Relaxed structures from a DFT study of the I2 stacking fault on (0001) in a random wurtzite Al0.833In0.167N alloy

They can include metastable forms and reference structures, such as a clean host or a free molecule. Learned potentials proposed many of the starting structures, and made any amorphous part.

The alloy (Al60In12N72), relaxed in r2SCAN:
144
Lattice="9.5282 -5.5011 0 0 11.0023 0 1.588 -0.9169 15.3813" pbc="T T T"
Al 6.294 -1.805 0.238
Al 4.795 0.936 0.239
In 9.534 -1.801 0.339
Al 1.638 0.862 0.253
Al 7.929 0.952 0.271
Al 9.553 3.618 0.3
In 7.909 6.39 0.291
Al 1.607 6.468 0.334
Al 4.705 6.456 0.333
Al 3.137 9.16 0.253
Al 6.38 3.615 0.351
Al 3.238 3.687 0.352
N 6.523 -1.951 2.122
N 1.46 0.805 2.141
N 4.945 1.007 2.113
N 7.972 0.938 2.192
N 9.493 3.666 2.216
N 3.188 3.835 2.216
N 4.74 6.454 2.235
N 3.012 9.065 2.153
N 6.387 3.697 2.268
N 1.545 6.42 2.26
N 7.939 6.408 2.44
N 9.552 -1.848 2.469
Al 7.939 -0.884 2.802
Al 9.516 1.87 2.826
Al 4.787 4.622 2.836
Al 3.129 7.298 2.85
Al 6.326 7.303 2.848
Al 1.537 10.036 2.826
Al 9.555 -3.713 2.901
In 4.779 -0.971 2.852
In 3.167 1.838 2.899
Al 6.425 1.882 2.851
Al 1.617 4.608 2.888
Al 7.953 4.577 2.91
N 7.738 -0.772 4.652
N 9.512 2.051 4.733
N 6.152 7.241 4.745
N 9.748 -3.783 4.779
N 1.653 -0.937 4.76
N 6.348 1.902 4.785
N 1.75 4.473 4.782
N 4.755 4.55 4.771
N 7.948 4.624 4.845
N 3.128 7.291 4.771
N 4.747 -0.949 4.996
N 3.237 1.781 5.03
In 7.943 -2.769 5.314
In 9.542 0.038 5.422
Al 6.284 0.099 5.421
Al 7.92 2.812 5.443
Al 9.616 5.443 5.405
Al 3.211 5.474 5.431
Al 6.294 5.464 5.385
Al 4.674 8.197 5.44
Al 1.61 8.265 5.394
Al 3.181 -0.043 5.517
Al 1.664 2.712 5.501
Al 4.78 2.769 5.471
N 9.741 -5.604 7.307
N 6.35 0.229 7.298
N 6.169 5.425 7.279
N 4.594 8.138 7.328
N 1.611 8.204 7.316
N 8.101 -2.626 7.409
N 3.217 -0.039 7.424
N 1.608 2.756 7.417
N 4.731 2.769 7.403
N 7.938 2.785 7.397
N 3.129 5.471 7.37
N 9.541 0.027 7.558
Al 9.603 3.615 7.925
In 6.286 -1.769 8.024
Al 1.677 0.917 7.992
Al 7.939 0.936 8.015
Al 4.759 0.956 7.997
Al 3.163 3.679 8.023
Al 6.294 3.673 7.978
Al 1.601 6.426 8.024
Al 4.679 6.38 7.989
In 7.954 6.36 7.965
Al 3.138 9.137 8.013
Al 9.6 -1.802 8.081
N 9.717 3.577 9.784
N 3.2 -1.838 9.937
N 7.918 0.696 9.892
N 4.811 0.904 9.906
N 1.776 1.005 9.879
N 6.193 3.792 9.876
N 1.588 6.413 9.937
N 4.707 6.466 9.901
N 9.529 -1.867 9.982
N 3.151 3.706 9.959
N 7.783 -4.492 10.072
N 6.306 -1.831 10.154
Al 3.244 -0.005 10.531
Al 9.547 -0.038 10.545
Al 4.726 2.733 10.479
In 7.933 2.72 10.503
Al 1.586 2.758 10.54
Al 3.164 5.547 10.526
In 9.573 -5.49 10.608
Al 7.91 -2.704 10.63
Al 6.337 -0.016 10.624
Al 6.239 5.576 10.56
Al 1.654 8.219 10.556
Al 4.735 8.251 10.61
N 4.779 2.558 12.341
N 1.401 2.637 12.436
N 3.172 5.706 12.413
N 6.291 5.68 12.445
N 4.742 -2.706 12.525
N 7.903 -2.718 12.529
N 3.182 -0.026 12.458
N 6.372 0 12.544
N 9.559 -0.016 12.475
N 1.608 8.269 12.475
N 8.121 2.637 12.596
N 9.485 5.456 12.742
Al 7.88 -4.528 13.117
Al 6.326 -1.822 13.123
Al 9.468 -1.829 13.081
Al 1.599 0.869 13.096
Al 4.765 0.861 13.117
Al 7.985 0.861 13.146
In 3.148 3.687 13.062
Al 1.578 6.454 13.1
Al 4.732 6.504 13.129
Al 3.164 9.172 13.103
Al 9.588 3.601 13.185
In 6.379 3.679 13.156
N 1.76 0.841 14.941
N 9.378 -1.738 14.978
N 7.947 0.915 15.046
N 1.608 6.388 15.039
N 4.739 6.435 15.045
N 7.751 6.506 14.999
N 3.163 9.14 15.019
N 6.294 -1.811 15.063
N 4.788 0.938 15.06
N 9.549 3.449 15.054
N 3.369 3.783 15.161
N 6.412 3.686 15.274

The alloy (Al60In12N72), relaxed in r2SCAN:
144
Lattice="9.5282 -5.5011 0 0 11.0023 0 -1.588 -0.9169 15.3831" pbc="T T T"
Al 6.315 -1.804 0.246
Al 4.793 0.958 0.218
Al 3.125 9.156 0.244
Al 1.633 0.861 0.273
Al 7.925 0.931 0.285
Al 6.382 3.622 0.343
In 0.016 3.691 0.324
In 7.925 6.38 0.265
Al 1.603 6.459 0.316
Al 0.026 9.096 0.306
Al 3.24 3.708 0.369
Al 4.721 6.47 0.351
N 2.985 -1.943 2.136
N 6.553 -1.941 2.148
N 4.933 1.061 2.079
N 1.452 0.8 2.176
N 7.949 0.884 2.227
N 3.193 3.889 2.245
N 1.532 6.404 2.222
N -0.033 9.106 2.228
N 6.388 3.719 2.252
N 4.777 6.498 2.273
N 7.979 -4.63 2.394
N 0.057 3.616 2.433
In 4.76 -0.935 2.724
Al 1.515 -0.981 2.841
Al 6.415 1.909 2.827
Al -0.024 7.298 2.843
Al 3.1 7.293 2.812
Al 6.424 -3.697 2.856
Al 8.003 -0.949 2.869
Al 0.007 1.784 2.944
In 3.162 1.876 2.881
Al 1.587 4.622 2.902
Al 7.975 4.552 2.885
Al 4.809 4.662 2.859
N 6.538 -3.76 4.75
N 6.34 2.06 4.736
N 2.974 7.225 4.711
N 8.071 -1.021 4.766
N 1.566 -0.941 4.785
N 4.572 -0.78 4.817
N 1.568 4.559 4.816
N 4.775 4.649 4.816
N 8.01 4.557 4.799
N -0.056 7.287 4.766
N 0.062 1.785 4.861
N 3.162 1.914 5.004
In 4.746 -2.802 5.36
Al 8.019 -2.796 5.444
Al 0.026 -0.031 5.444
Al 7.967 2.765 5.41
Al 0.013 5.479 5.434
Al 3.117 5.463 5.387
Al 6.442 5.456 5.392
Al 1.499 8.215 5.376
Al 3.075 0.077 5.459
In 6.379 0.062 5.461
Al 1.558 2.775 5.499
Al 4.759 2.838 5.472
N 3.149 0.202 7.333
N 7.964 2.7 7.328
N 2.994 5.426 7.28
N 6.567 5.398 7.297
N 1.424 8.153 7.278
N 4.923 -2.651 7.447
N 7.964 -2.75 7.377
N 0.054 -0.03 7.369
N 1.524 2.768 7.421
N 4.769 2.793 7.421
N -0.059 5.477 7.372
N 6.364 0.028 7.59
Al 6.434 3.619 7.935
Al 8.036 -4.585 7.964
In 3.111 -1.789 8.046
Al 4.75 0.93 8.025
Al 7.95 0.929 8.041
Al 1.572 0.954 8.007
Al -0.029 3.684 8.026
Al 3.105 3.671 7.977
In 4.782 6.336 7.985
Al 1.499 6.392 7.97
Al -0.031 9.147 7.987
Al 6.426 -1.811 8.078
N 6.544 3.584 9.793
N 8.134 -4.495 9.857
N 4.735 0.699 9.903
N 1.628 0.905 9.913
N 7.94 0.917 9.947
N 3.01 3.794 9.876
N 1.529 6.475 9.89
N 0.03 9.169 9.92
N 6.355 -1.87 9.981
N -0.033 3.71 9.961
N 4.607 6.505 10.087
N 3.128 -1.833 10.172
Al 7.938 -2.745 10.538
Al 0.068 -0.004 10.528
Al 6.369 -0.039 10.541
Al 1.545 2.735 10.477
In 4.754 2.727 10.503
Al -0.012 5.552 10.526
Al 4.735 -2.706 10.635
Al 3.156 -0.014 10.634
Al 8.011 2.723 10.554
In 6.406 5.518 10.613
Al 3.059 5.577 10.561
Al 1.556 8.253 10.616
N 1.606 2.558 12.338
N 7.753 -2.87 12.431
N -0.001 5.707 12.414
N 3.114 5.68 12.448
N 4.727 -2.718 12.533
N 0.006 -0.029 12.453
N 6.383 -0.019 12.471
N 7.964 2.766 12.474
N 1.564 8.297 12.535
N 3.193 0.001 12.558
N 4.942 2.64 12.598
N 6.311 5.454 12.746
Al 7.956 -4.635 13.093
Al 3.152 -1.824 13.13
Al 6.295 -1.831 13.078
Al 1.583 0.866 13.121
Al 4.814 0.862 13.145
Al 7.928 0.949 13.097
In -0.027 3.684 13.053
Al 1.558 6.501 13.134
Al 4.705 6.475 13.12
Al -0.016 9.174 13.109
Al 6.415 3.596 13.183
In 3.2 3.682 13.162
N -1.403 0.835 14.931
N 6.21 -1.745 14.973
N 4.782 0.917 15.045
N 7.953 0.872 15.037
N 6.383 3.437 15.05
N 4.586 6.511 15.005
N -0.02 9.141 15.025
N 3.122 -1.81 15.081
N 1.604 0.951 15.069
N 0.198 3.779 15.146
N 1.57 6.431 15.051
N 3.239 3.7 15.283

The alloy (Al60In12N72), relaxed in r2SCAN:
144
Lattice="9.5282 -5.5011 0 0 11.0023 0 0 1.8337 15.3831" pbc="T T T"
Al 4.784 0.936 0.208
Al 3.125 9.157 0.245
Al 6.31 -1.795 0.253
Al 1.628 0.86 0.265
Al 7.934 0.933 0.283
Al 6.381 3.63 0.333
In 0.025 3.698 0.319
In 7.912 6.401 0.277
Al 1.624 6.462 0.322
Al 4.722 6.477 0.348
Al 0.019 9.103 0.312
Al 3.246 3.7 0.368
N 4.915 1.002 2.066
N 2.974 9.058 2.139
N 6.551 -1.918 2.156
N 1.436 0.796 2.164
N 7.97 0.893 2.223
N 9.467 3.616 2.242
N 6.386 3.72 2.237
N 3.209 3.859 2.246
N 1.58 6.404 2.232
N 4.781 6.503 2.265
N 0.083 3.634 2.428
N 7.944 6.43 2.41
In 4.744 -0.972 2.788
Al 6.395 1.891 2.759
Al 4.813 4.666 2.846
Al 0.018 7.295 2.829
Al 1.496 10.017 2.834
Al 8.026 -0.939 2.855
Al 0.01 1.802 2.927
In 3.16 1.841 2.879
Al 1.625 4.62 2.916
Al 7.941 4.606 2.876
Al 3.136 7.305 2.852
Al 6.379 7.35 2.904
N 6.177 1.962 4.62
N 8.119 -1.015 4.749
N 0.143 7.211 4.733
N 0.078 1.811 4.83
N 1.653 4.546 4.844
N 4.773 4.661 4.784
N 7.933 4.789 4.776
N 3.15 7.294 4.774
N 6.344 7.4 4.842
N 1.532 10.039 4.766
N 4.555 -1.028 4.916
N 3.171 1.804 5.014
Al 8.02 -2.795 5.404
In 6.354 -0.006 5.356
Al 4.722 2.848 5.406
In 7.964 2.776 5.431
Al 0.083 5.449 5.437
Al 3.18 5.503 5.437
Al 6.336 5.57 5.444
Al 1.603 8.217 5.414
Al 4.687 8.187 5.428
Al 0.024 11.013 5.427
Al 3.063 -0.047 5.473
Al 1.605 2.741 5.494
N 8.142 -2.847 7.308
N 4.773 2.975 7.289
N 4.565 8.154 7.312
N 0.019 10.955 7.34
N 2.986 -0.108 7.355
N 6.51 0.123 7.444
N 1.63 2.733 7.406
N 0.024 5.499 7.371
N 3.132 5.505 7.375
N 6.347 5.536 7.4
N 1.53 8.218 7.357
N 7.956 2.771 7.564
Al 8.008 6.369 7.931
In 6.35 -1.899 7.971
Al 1.539 0.902 8.019
In 4.69 0.982 8.031
Al 0.085 3.673 7.98
Al 3.177 3.703 7.988
Al 6.355 3.684 8.017
Al 1.571 6.423 8.003
Al 4.695 6.405 7.981
Al 3.077 9.127 7.995
Al 0.011 9.176 8.031
Al 8.02 0.943 8.079
N 8.123 6.33 9.79
N 1.606 0.921 9.94
N 6.329 3.447 9.896
N 3.224 3.653 9.9
N 9.527 3.663 9.941
N 0.187 3.759 9.869
N 1.561 6.454 9.946
N 4.599 6.535 9.878
N 3.112 9.216 9.906
N 7.947 0.883 9.981
N 6.189 -1.743 10.077
N 4.714 0.921 10.161
Al 7.959 2.711 10.545
Al 1.655 2.75 10.528
Al 0 5.509 10.539
Al 3.134 5.48 10.476
In 6.341 5.47 10.512
Al 1.572 8.295 10.527
In 7.984 -2.735 10.607
Al 3.141 0.001 10.612
Al 6.321 0.047 10.626
Al 4.748 2.736 10.63
Al 4.646 8.323 10.559
Al 0.063 10.972 10.557
N 3.192 5.306 12.336
N 9.343 -0.114 12.432
N 4.704 8.431 12.445
N 1.584 8.455 12.415
N 3.15 0.045 12.529
N 6.316 0.034 12.525
N 1.594 2.724 12.454
N 7.971 2.734 12.476
N 0.018 11.017 12.477
N 4.783 2.751 12.555
N 6.529 5.39 12.607
N 7.896 -2.794 12.742
Al 6.292 -1.772 13.117
Al 1.571 0.921 13.106
Al 4.738 0.923 13.123
Al 7.882 0.92 13.078
Al 0.013 3.618 13.091
Al 3.171 3.615 13.119
Al 9.518 3.701 13.104
In 1.563 6.434 13.057
Al 3.147 9.253 13.129
Al 6.401 3.612 13.15
In 4.784 6.434 13.161
Al 8.002 6.353 13.186
N 0.178 3.589 14.931
N 6.17 -1.729 15.001
N 1.565 0.888 15.025
N 7.798 1.008 14.974
N 0.021 9.127 15.047
N 3.162 9.187 15.043
N 4.707 0.932 15.066
N 3.191 3.697 15.064
N 6.368 3.666 15.055
N 7.97 6.204 15.054
N 1.797 6.532 15.148
N 4.825 6.454 15.28

The alloy (Al60In12N72), relaxed in r2SCAN:
144
Lattice="9.5282 -5.5011 0 0 11.0023 0 -1.588 0.9169 15.3826" pbc="T T T"
Al 4.788 0.94 0.218
Al 6.307 -1.808 0.259
Al 1.63 0.865 0.263
Al 7.936 0.94 0.292
Al 6.381 3.615 0.342
In 0.031 3.692 0.316
In 7.918 6.38 0.278
Al 1.622 6.466 0.326
Al 4.716 6.461 0.341
Al 0.023 9.109 0.299
Al 3.13 9.162 0.259
Al 3.24 3.694 0.358
N 4.916 1.022 2.074
N 6.547 -1.949 2.168
N 1.433 0.819 2.159
N 7.982 0.911 2.237
N 3.186 3.854 2.228
N 1.579 6.423 2.242
N -0.043 9.139 2.213
N 2.988 9.079 2.161
N 6.381 3.69 2.252
N 4.764 6.467 2.25
N 0.081 3.635 2.426
N 7.95 6.375 2.415
In 4.767 -0.946 2.799
Al 8.022 -0.933 2.836
Al 6.396 1.871 2.811
Al 4.793 4.624 2.836
Al 0.034 7.347 2.837
Al 1.495 10.052 2.832
Al -0.014 1.802 2.923
In 3.152 1.852 2.891
Al 7.949 4.547 2.894
Al 1.621 4.637 2.909
Al 3.148 7.314 2.85
Al 6.374 7.283 2.868
N 8.115 -0.98 4.693
N 6.196 1.905 4.696
N 0.185 7.453 4.735
N 1.536 -0.869 4.756
N -0.002 1.822 4.818
N 7.938 4.537 4.809
N 1.646 4.611 4.827
N 4.743 4.551 4.758
N 6.334 7.136 4.756
N 3.203 7.333 4.766
N 4.581 -0.824 4.918
N 3.124 1.85 5.023
In 6.363 -1.863 5.441
In 7.964 0.978 5.448
Al 0.086 3.653 5.403
Al 6.32 3.675 5.378
Al 4.738 6.342 5.36
Al 1.634 6.438 5.412
Al 7.954 6.373 5.39
Al 0.007 9.207 5.42
Al 3.063 9.16 5.36
Al 1.53 0.92 5.45
Al 4.736 0.966 5.458
Al 3.188 3.688 5.468
N 2.95 9.075 7.221
N 7.924 -4.558 7.319
N 1.392 1.01 7.336
N 4.952 0.969 7.328
N 6.361 3.637 7.31
N 0.052 3.713 7.342
N 4.75 6.204 7.274
N 1.557 6.413 7.342
N 3.189 3.652 7.397
N -0.063 9.193 7.359
N 6.534 -1.746 7.551
N 7.984 0.952 7.583
Al 6.39 5.453 7.881
Al 8.058 -2.743 7.99
In 3.151 0.031 8.004
Al 4.8 2.737 7.964
Al 1.587 2.774 7.983
Al 7.917 2.785 8.028
Al 0.02 5.503 8.032
Al 3.124 5.483 7.954
Al 1.474 8.231 7.972
In 4.727 8.21 7.971
Al -0.065 11.014 7.998
Al 6.414 0.042 8.098
N 6.534 5.417 9.751
N 8.163 -2.67 9.886
N 0.019 0.006 9.932
N 4.767 2.523 9.86
N 1.646 2.736 9.903
N 7.913 2.757 9.947
N 3.011 5.624 9.861
N 1.511 8.303 9.894
N 6.336 -0.025 10.001
N -0.011 5.528 9.977
N 3.138 -0.005 10.143
N 4.588 8.352 10.083
Al 7.939 -0.913 10.547
In 4.755 4.547 10.482
Al 1.559 4.558 10.498
Al -0.029 7.384 10.531
In 6.398 -3.645 10.578
Al 0.087 1.828 10.553
Al 3.177 1.813 10.61
Al 6.369 1.795 10.578
Al 7.997 4.564 10.556
Al 3.047 7.409 10.562
Al 1.554 10.089 10.605
Al 4.729 -0.872 10.656
N 7.752 -1.03 12.44
N 1.613 4.387 12.351
N -0.007 7.545 12.417
N 3.111 7.511 12.448
N 1.567 -0.869 12.525
N 4.727 -0.886 12.547
N 0.014 1.805 12.467
N 3.204 1.83 12.541
N 6.384 1.815 12.494
N 7.96 4.604 12.476
N 4.945 4.467 12.581
N 6.307 7.288 12.724
Al 7.951 -2.804 13.085
Al 4.706 -2.697 13.12
Al 3.151 0.008 13.132
Al 6.293 0.001 13.096
Al 1.593 2.693 13.121
Al 7.93 2.789 13.108
In -0.022 5.521 13.05
Al 1.557 8.34 13.131
Al -0.012 11.006 13.109
Al 4.813 2.695 13.15
Al 6.41 5.435 13.173
In 3.21 5.513 13.158
N -1.415 2.666 14.927
N 6.209 0.089 14.994
N 7.963 2.712 15.048
N 6.375 5.274 15.042
N 1.574 8.275 15.049
N 4.585 8.342 15.007
N -0.016 10.974 15.026
N 3.122 0.017 15.075
N 4.78 2.744 15.051
N 1.606 2.776 15.061
N 0.208 5.621 15.144
N 3.24 5.524 15.278

The alloy (Al60In12N72), relaxed in r2SCAN:
144
Lattice="9.5282 -5.5011 0 0 11.0023 0 0 -1.8337 15.3862" pbc="T T T"
Al 3.133 -1.838 0.249
Al 4.788 0.937 0.206
Al 6.306 -1.808 0.263
Al 1.633 0.865 0.261
Al 7.937 0.936 0.29
Al 6.383 3.612 0.341
In 0.034 3.692 0.315
In 7.922 6.382 0.283
Al 1.624 6.467 0.323
Al 4.716 6.463 0.347
Al 0.026 9.109 0.299
Al 3.241 3.696 0.359
N 2.991 -1.914 2.147
N 4.914 1.015 2.059
N 6.544 -1.952 2.171
N 1.444 0.819 2.154
N 7.981 0.904 2.237
N 9.489 3.639 2.214
N 3.186 3.858 2.228
N 1.579 6.426 2.237
N 6.38 3.685 2.256
N 4.761 6.473 2.26
N 7.961 -4.626 2.424
N 0.088 3.632 2.422
Al 1.504 -0.947 2.831
In 4.764 -0.942 2.808
Al 8.026 -0.945 2.832
Al 6.387 1.858 2.807
Al 4.792 4.627 2.836
Al 0.032 7.346 2.83
Al 3.137 7.335 2.848
Al 6.379 -3.724 2.87
Al 0.008 1.8 2.926
In 3.163 1.854 2.887
Al 7.95 4.544 2.894
Al 1.62 4.643 2.91
N 8.12 -1.01 4.685
N 6.172 1.874 4.694
N 0.172 7.45 4.725
N 6.345 -3.888 4.759
N 1.545 -0.861 4.756
N 0.045 1.814 4.824
N 7.935 4.529 4.812
N 1.638 4.628 4.83
N 4.742 4.563 4.76
N 3.176 7.381 4.761
N 4.585 -0.82 4.927
N 3.143 1.872 5.01
Al 4.702 6.374 5.323
Al 7.992 -4.629 5.371
In 6.36 -1.885 5.425
Al 3.064 -1.806 5.409
In 7.955 0.952 5.41
Al 0.092 3.642 5.414
Al 6.31 3.646 5.353
Al 1.625 6.455 5.419
Al 0.016 9.206 5.401
Al 1.586 0.92 5.472
Al 4.712 0.959 5.506
Al 3.181 3.707 5.462
N 4.553 6.334 7.193
N 8.116 -4.501 7.286
N 2.955 -1.732 7.307
N 6.344 3.449 7.269
N 9.5 3.693 7.327
N 4.779 0.89 7.428
N 1.62 0.953 7.382
N 0.053 3.686 7.363
N 3.157 3.679 7.378
N 1.527 6.445 7.355
N 6.517 -1.796 7.515
N 7.944 0.884 7.537
Al 7.972 2.72 7.943
In 6.351 5.483 7.909
In 4.684 -2.731 8.036
Al 8.042 -2.743 8.023
Al 0.076 0.019 7.954
Al 3.159 0.02 7.993
Al 4.721 2.737 7.968
Al 1.599 2.765 7.999
Al 0.001 5.488 8.02
Al 3.078 5.495 7.973
Al 1.509 8.263 7.993
Al 6.366 -0.022 8.064
N 8.119 2.689 9.803
N 7.952 -2.794 9.948
N 6.339 -0.224 9.941
N 3.22 -0.018 9.91
N 9.517 -0.024 9.941
N 0.19 0.089 9.854
N 4.605 2.877 9.872
N 3.106 5.564 9.894
N 1.6 8.256 9.929
N 1.571 2.785 9.951
N 6.182 5.617 10.031
N 4.712 -2.754 10.168
Al 1.651 -0.919 10.539
Al 0.006 1.839 10.536
Al 3.144 1.813 10.489
In 6.344 1.806 10.516
Al 1.575 4.629 10.533
Al 4.648 4.671 10.546
Al 6.324 -3.615 10.631
Al 7.963 -0.975 10.571
Al 4.747 -0.937 10.64
In 7.972 4.627 10.598
Al 0.055 7.302 10.555
Al 3.133 7.341 10.619
N 3.2 1.639 12.345
N 9.343 -3.784 12.432
N 1.59 4.79 12.418
N 4.711 4.769 12.438
N 6.322 -3.637 12.531
N 1.591 -0.944 12.458
N 7.978 -0.946 12.492
N 0.019 7.345 12.478
N 3.15 7.381 12.533
N 4.783 -0.922 12.562
N 6.53 1.718 12.609
N 7.893 4.541 12.738
Al 7.885 -2.755 13.097
Al 4.741 -2.747 13.129
Al 0.009 -0.053 13.09
Al 3.173 -0.055 13.121
Al 9.522 0.031 13.109
In 1.565 2.768 13.053
Al 3.152 5.588 13.131
Al 6.296 5.559 13.128
Al 1.572 8.255 13.108
Al 6.403 -0.06 13.152
Al 8 2.684 13.182
In 4.792 2.77 13.162
N 0.176 -0.084 14.93
N 7.798 -2.666 14.996
N 0.024 5.461 15.05
N 3.165 5.523 15.048
N 6.174 5.592 15.015
N 1.572 8.226 15.024
N 4.715 -2.738 15.07
N 3.192 0.029 15.059
N 6.372 -0.009 15.054
N 7.967 2.526 15.052
N 1.797 2.871 15.144
N 4.829 2.776 15.284

The alloy (Al60In12N72), relaxed in r2SCAN:
144
Lattice="9.5282 -5.5011 0 0 11.0023 0 1.588 0.9169 15.3828" pbc="T T T"
Al 4.787 0.943 0.21
Al 3.13 9.162 0.249
Al 6.305 -1.809 0.261
In 9.56 -1.811 0.328
Al 1.627 0.862 0.266
Al 7.933 0.938 0.302
Al 6.378 3.613 0.344
Al 9.555 3.607 0.3
In 7.92 6.378 0.278
Al 1.627 6.468 0.322
Al 4.715 6.463 0.344
Al 3.244 3.701 0.36
N 4.913 1.032 2.065
N 2.989 9.081 2.149
N 6.539 -1.952 2.173
N 1.432 0.811 2.162
N 9.495 3.635 2.21
N 3.197 3.871 2.228
N 1.593 6.431 2.232
N 7.976 0.907 2.255
N 6.374 3.689 2.256
N 4.762 6.475 2.253
N 9.615 -1.872 2.441
N 7.956 6.366 2.418
In 4.753 -0.932 2.79
Al 8.017 -0.949 2.84
Al 9.576 1.843 2.822
Al 6.378 1.875 2.827
Al 1.508 10.045 2.844
Al 9.519 -3.713 2.938
In 3.145 1.866 2.867
Al 7.952 4.53 2.884
Al 4.798 4.642 2.855
Al 1.629 4.651 2.9
Al 3.154 7.333 2.864
Al 6.377 7.272 2.866
N 8.095 -1.021 4.702
N 6.161 1.908 4.729
N 9.74 1.937 4.704
N 6.35 7.106 4.746
N 9.532 -3.706 4.845
N 7.949 4.486 4.789
N 1.652 4.643 4.806
N 4.755 4.594 4.788
N 3.218 7.38 4.793
N 1.558 10.124 4.78
N 4.556 -0.773 4.899
N 3.088 1.909 4.98
In 6.299 -1.883 5.383
Al 9.64 -1.85 5.368
In 7.976 0.968 5.36
Al 6.318 3.682 5.403
Al 9.557 3.673 5.398
Al 7.955 6.308 5.365
Al 4.742 6.391 5.408
Al 1.659 6.454 5.419
Al 3.093 9.195 5.449
Al 1.563 0.916 5.463
Al 4.653 1.006 5.471
Al 3.192 3.734 5.456
N 9.729 -1.749 7.285
N 9.539 3.629 7.322
N 7.943 6.189 7.28
N 4.73 6.418 7.338
N 1.567 0.927 7.368
N 4.582 1.038 7.356
N 6.354 3.64 7.352
N 3.227 3.739 7.371
N 1.632 6.448 7.358
N 3.104 9.184 7.379
N 6.17 -1.932 7.462
N 8.111 0.966 7.463
Al 1.692 2.77 7.947
Al 9.568 5.433 7.91
Al 6.302 5.485 7.932
In 8.005 -2.802 7.97
Al 3.119 0.01 8.008
Al 9.625 0.012 8.005
Al 4.758 2.797 7.994
Al 7.964 2.751 7.983
Al 3.176 5.53 7.999
Al 1.56 8.247 7.991
Al 4.641 8.221 8.02
In 6.307 0.056 8.093
N 1.789 2.835 9.85
N 9.704 5.399 9.774
N 6.182 5.626 9.845
N 3.196 0.001 9.94
N 9.527 -0.047 9.935
N 7.925 2.535 9.879
N 4.815 2.745 9.91
N 3.146 5.539 9.949
N 1.554 8.226 9.917
N 4.672 8.296 9.933
N 7.796 -2.658 10.085
N 6.31 0.001 10.213
Al 3.25 1.832 10.539
Al 1.584 4.586 10.53
Al 4.723 4.572 10.485
In 7.917 4.553 10.5
Al 3.137 7.375 10.541
Al 1.643 10.041 10.548
In 9.588 -3.664 10.598
Al 4.725 -0.918 10.632
Al 6.343 1.825 10.638
Al 9.535 1.776 10.552
Al 6.234 7.414 10.551
Al 7.919 -0.877 10.651
N 4.782 4.395 12.342
N 1.396 4.467 12.427
N 3.161 7.537 12.424
N 6.293 7.514 12.442
N 4.737 -0.872 12.543
N 7.912 -0.886 12.547
N 3.181 1.808 12.458
N 9.555 1.804 12.479
N 1.605 10.093 12.472
N 6.373 1.839 12.561
N 8.117 4.468 12.594
N 9.487 -3.72 12.738
Al 7.885 -2.698 13.12
Al 3.158 0.003 13.106
Al 6.328 0.008 13.126
Al 9.471 -0.002 13.101
Al 1.597 2.698 13.09
Al 4.76 2.7 13.12
In 3.145 5.515 13.056
Al 1.571 8.281 13.11
Al 4.733 8.335 13.128
Al 7.99 2.694 13.152
Al 9.587 5.428 13.179
In 6.38 5.518 13.158
N 1.762 2.669 14.93
N 7.762 -2.661 15.01
N 3.157 -0.026 15.022
N 9.388 0.088 15.001
N 9.552 5.271 15.049
N 4.752 8.273 15.043
N 6.3 0.017 15.073
N 7.96 2.742 15.052
N 4.777 2.781 15.062
N 3.381 5.62 15.147
N 1.607 8.209 15.052
N 6.418 5.527 15.276
